Relaxed crystal structures

PtB (Cmcm), relaxed in r2SCAN:
{"group": "Cmcm", "cell": {"a": 3.525, "b": 7.54, "c": 3.253}, "sites": [["Pt", "4c", 0, 0.1585, 0.25], ["B", "4c", 0, 0.4493, 0.25]]}

IrB (Cmcm), relaxed in r2SCAN:
{"group": "Cmcm", "cell": {"a": 3.227, "b": 7.212, "c": 3.551}, "sites": [["Ir", "4c", 0, 0.1414, 0.25], ["B", "4c", 0, 0.4337, 0.25]]}

RhB (Cmcm), relaxed in r2SCAN:
{"group": "Cmcm", "cell": {"a": 3.129, "b": 7.474, "c": 3.347}, "sites": [["Rh", "4c", 0, 0.1398, 0.25], ["B", "4c", 0, 0.4303, 0.25]]}
